Relaxed point defects in S2In2Se (Cm)

Each is one defect in a periodic cell, named by the atoms that it adds and removes. Nearby atoms may have rearranged, and its site needn't be the most stable one. Unless it was free, the lattice is the bulk crystal's, which may come from another functional.

In in place of one Se atom (In33S32Se15, charge -2, atomic moments summing to 0.6 μB), loosely relaxed in r2SCAN+rVV10:
80
Lattice="6.7851 -7.7606 0.0187 6.7851 7.7606 0.0187 -0.0142 0 18.5033" pbc="T T T"
In 5.616 -5.82 0.986
In 9.012 -3.89 0.99
In 5.628 -1.942 0.99
In 2.226 -0.003 0.978
In 9.019 -0.002 0.992
In 5.629 1.934 0.988
In 9.012 3.886 0.99
In 5.615 5.813 0.987
S 5.694 -5.819 3.391
S 9.079 -3.882 3.396
S 5.693 -1.939 3.396
S 2.296 0 3.384
S 9.079 0 3.397
S 5.694 1.938 3.392
S 9.08 3.882 3.397
S 5.693 5.82 3.393
In 7.98 -5.817 5.001
In 4.583 -3.882 4.988
In 7.975 -1.941 5
In 4.585 0.002 4.993
In 11.363 0.002 5.003
In 7.975 1.941 4.999
In 4.582 3.881 4.987
In 7.982 5.817 5.002
Se 6.829 -3.881 6.382
Se 3.448 -1.942 6.368
Se 10.224 -1.938 6.383
Se 0.045 -0.001 6.355
Se 6.835 0 6.381
Se 3.444 1.944 6.369
Se 10.221 1.94 6.386
Se 6.829 3.883 6.381
S 2.348 0.006 9.268
S 5.626 -5.795 9.405
S 9.081 -3.882 9.444
S 9 0.002 9.416
S 5.719 1.928 9.448
S 9.087 3.877 9.444
S 5.616 5.788 9.402
S 5.721 -1.935 9.459
In 11.239 -0.002 10.517
In 7.956 -5.839 10.57
In 4.542 -3.859 10.641
In 4.507 -0.001 10.579
In 4.539 3.849 10.634
In 7.956 5.836 10.556
In 7.947 -1.951 10.711
In 7.941 1.949 10.705
Se 6.879 -3.846 12.531
Se 3.581 -1.966 12.488
Se 10.184 -1.938 12.521
In 0.163 -0.03 12.504
Se 6.892 -0.004 12.543
Se 10.201 1.935 12.534
Se 3.571 1.966 12.484
Se 6.883 3.816 12.53
In 9.071 -3.882 14.343
In 5.721 -1.968 14.296
In 5.726 1.967 14.296
In 9.072 3.877 14.349
In 5.68 -5.849 14.389
In 9.077 -0.004 14.372
In 5.681 5.851 14.392
In 2.368 -0.003 14.516
S 4.543 3.895 15.549
S 4.545 -3.895 15.555
S 7.95 -1.952 15.59
S 4.64 0.002 15.579
S 7.954 1.943 15.594
S 7.988 -5.776 15.668
S 11.269 0.004 15.688
S 7.995 5.77 15.674
S 6.749 -3.884 18.4
S 3.37 -1.935 18.395
S 10.142 -1.948 18.413
S 6.76 -0.004 18.401
S 13.532 -0.004 18.425
S 3.37 1.931 18.394
S 10.142 1.944 18.414
S 6.748 3.878 18.4
